Relaxed surfaces of AlN3Be3 (P63/mmc)

Miller indices refer to the conventional cell with roughly a = 2.9 Å, c = 13.9 Å. A slab's termination, or an adsorbate's site, needn't be the most stable one. Unless it was free, the lattice is the bulk crystal's, which may come from another functional.

A (11-28) slab (20 Al, 60 Be and 60 N atoms), relaxed in r2SCAN:
140
Lattice="4.9173 0 0 0 18.3688 0 0 0 26.0274" pbc="T T F"
Be 1.26 0.635 7.335
Be 3.657 9.819 7.335
N 3.097 8.404 7.606
N 1.82 17.588 7.606
N 0.889 2.084 7.8
Be 1.3 3.581 7.773
N 4.028 11.269 7.8
Be 3.618 12.766 7.773
N 1.531 5.063 8.146
Al 2.259 6.792 8.124
N 3.386 14.247 8.146
Al 2.658 15.976 8.124
Be 1.738 9.005 8.346
Be 3.179 18.19 8.346
Be 4.374 2.392 8.552
Be 0.544 11.576 8.552
N 0.823 7.7 8.896
N 4.094 16.884 8.896
N 3.338 1.239 9.104
Be 4.112 8.136 9.094
N 1.579 10.423 9.104
Be 0.806 17.32 9.094
Al 0.015 5.588 9.179
Al 4.903 14.773 9.179
Be 1.664 1.554 9.358
Be 3.253 10.739 9.358
N 4.091 3.817 9.484
N 0.826 13.001 9.484
N 3.332 6.548 9.714
N 1.586 15.732 9.714
Al 2.468 4.725 10.051
Al 2.45 13.909 10.051
Be 4.149 0.141 10.176
N 0.873 0.292 10.193
Be 0.768 9.325 10.176
N 4.044 9.476 10.193
Be 3.314 2.423 10.287
Be 1.604 11.607 10.287
Be 1.562 7.222 10.394
Be 3.356 16.406 10.394
N 1.702 2.919 10.641
N 3.216 12.103 10.641
N 0.85 5.703 10.918
N 4.067 14.888 10.918
Be 0.805 1.505 11.328
Al 0.059 3.882 11.278
Be 4.112 10.69 11.328
Al 4.858 13.067 11.278
Be 4.096 6.308 11.398
N 1.632 8.538 11.375
Be 3.274 8.59 11.356
Be 0.822 15.492 11.398
N 3.285 17.722 11.375
Be 1.644 17.775 11.356
N 4.124 2.11 11.77
N 0.793 11.294 11.77
N 3.289 4.879 12.048
N 1.628 14.064 12.048
Be 3.272 0.645 12.422
N 4.091 7.64 12.432
Be 1.645 9.829 12.422
N 0.826 16.824 12.432
Al 2.471 3.053 12.457
Be 1.643 5.444 12.49
Be 0.811 7.71 12.541
Al 2.447 12.237 12.457
Be 3.275 14.628 12.49
Be 4.106 16.895 12.541
N 1.63 1.212 12.871
N 3.287 10.396 12.871
N 0.829 3.993 13.157
N 4.089 13.177 13.157
Be 3.27 6.679 13.487
Be 4.101 8.946 13.538
Be 1.647 15.863 13.487
Be 0.816 18.13 13.538
Al 4.905 2.153 13.57
Be 4.104 4.56 13.605
N 1.632 6.75 13.596
Al 0.012 11.337 13.57
Be 0.814 13.745 13.605
N 3.285 15.934 13.596
N 4.087 0.326 13.98
N 0.831 9.51 13.98
N 3.252 3.095 14.257
N 1.665 12.28 14.257
Be 1.637 8.082 14.629
Be 3.28 17.266 14.629
Al 2.4 1.323 14.749
Be 1.653 3.7 14.7
Be 0.815 5.799 14.671
N 4.091 5.852 14.652
Al 2.518 10.507 14.749
Be 3.264 12.884 14.7
N 0.827 15.036 14.652
Be 4.102 14.983 14.671
N 3.309 8.686 15.11
N 1.608 17.871 15.11
N 0.757 2.286 15.387
N 4.16 11.471 15.387
Be 4.02 7.168 15.633
Be 0.897 16.352 15.633
Be 4.062 2.783 15.741
Be 0.855 11.967 15.741
N 1.586 4.914 15.834
N 3.332 14.098 15.834
Be 3.227 5.064 15.851
Be 1.691 14.248 15.851
Al 4.908 0.481 15.976
Al 0.009 9.665 15.976
N 0.873 7.842 16.313
N 4.044 17.026 16.313
N 3.285 1.388 16.543
N 1.632 10.572 16.543
Be 0.795 3.651 16.669
Be 4.123 12.835 16.669
Al 2.473 8.801 16.849
Al 2.444 17.986 16.849
N 4.038 3.966 16.923
Be 1.653 6.254 16.934
N 0.879 13.151 16.923
Be 3.264 15.438 16.934
N 3.282 6.69 17.131
N 1.636 15.874 17.131
Be 3.002 2.814 17.476
Be 1.915 11.998 17.476
Be 4.197 5.384 17.681
Be 0.72 14.569 17.681
N 0.928 0.142 17.882
Al 4.718 7.597 17.903
N 3.989 9.327 17.882
Al 0.199 16.782 17.903
N 1.569 3.121 18.227
N 3.348 12.305 18.227
Be 1.159 1.624 18.255
Be 3.758 10.808 18.255
N 0.638 5.986 18.422
N 4.279 15.17 18.422
Be 1.198 4.57 18.692
Be 3.719 13.755 18.692
